Relaxed crystal structures

Gd2TeS2 (Immm), relaxed in r2SCAN+rVV10:
{"group": "Immm", "cell": {"a": 4.234, "b": 5.379, "c": 13.554}, "sites": [["Gd", "4i", 0, 0, 0.1658], ["Te", "2b", 0, 0.5, 0.5], ["S", "4j", 0.5, 0, 0.296]]}

Tl3TaTeS3 (R3m), relaxed in r2SCAN+rVV10:
{"group": "R3m", "cell": {"a": 10.884, "c": 7.099}, "sites": [["Tl", "9b", 0.18, 0.82, 0.32], ["Ta", "3a", 0, 0, 0.0076], ["Te", "3a", 0, 0, 0.3806], ["S", "9b", 0.1129, 0.8871, 0.899]]}

ThTeS (P-62m), relaxed in r2SCAN+rVV10:
{"group": "P-62m", "cell": {"a": 7.747, "c": 4.527}, "sites": [["Th", "1b", 0, 0, 0.5], ["Th", "2c", "1/3", "2/3", 0], ["S", "3f", 0.2553, 0, 0], ["Te", "3g", 0.5903, 0, 0.5]]}

Th2HfTe3S3 (P-62m), relaxed in r2SCAN+rVV10:
{"group": "P-62m", "cell": {"a": 7.604, "c": 4.404}, "sites": [["Hf", "1b", 0, 0, 0.5], ["Th", "2c", "1/3", "2/3", 0], ["S", "3f", 0.2432, 0, 0], ["Te", "3g", 0.6102, 0, 0.5]]}

ThTeS (P213), relaxed in r2SCAN+rVV10:
{"group": "P2_13", "cell": {"a": 7.219}, "sites": [["Th", "4a", 0.0526, 0.0526, 0.0526], ["Te", "4a", 0.3129, 0.3129, 0.3129], ["S", "4a", 0.6841, 0.6841, 0.6841]]}

ZrTeS (P213), relaxed in r2SCAN+rVV10:
{"group": "P2_13", "cell": {"a": 6.729}, "sites": [["Zr", "4a", 0.0586, 0.0586, 0.0586], ["Te", "4a", 0.3178, 0.3178, 0.3178], ["S", "4a", 0.6691, 0.6691, 0.6691]]}
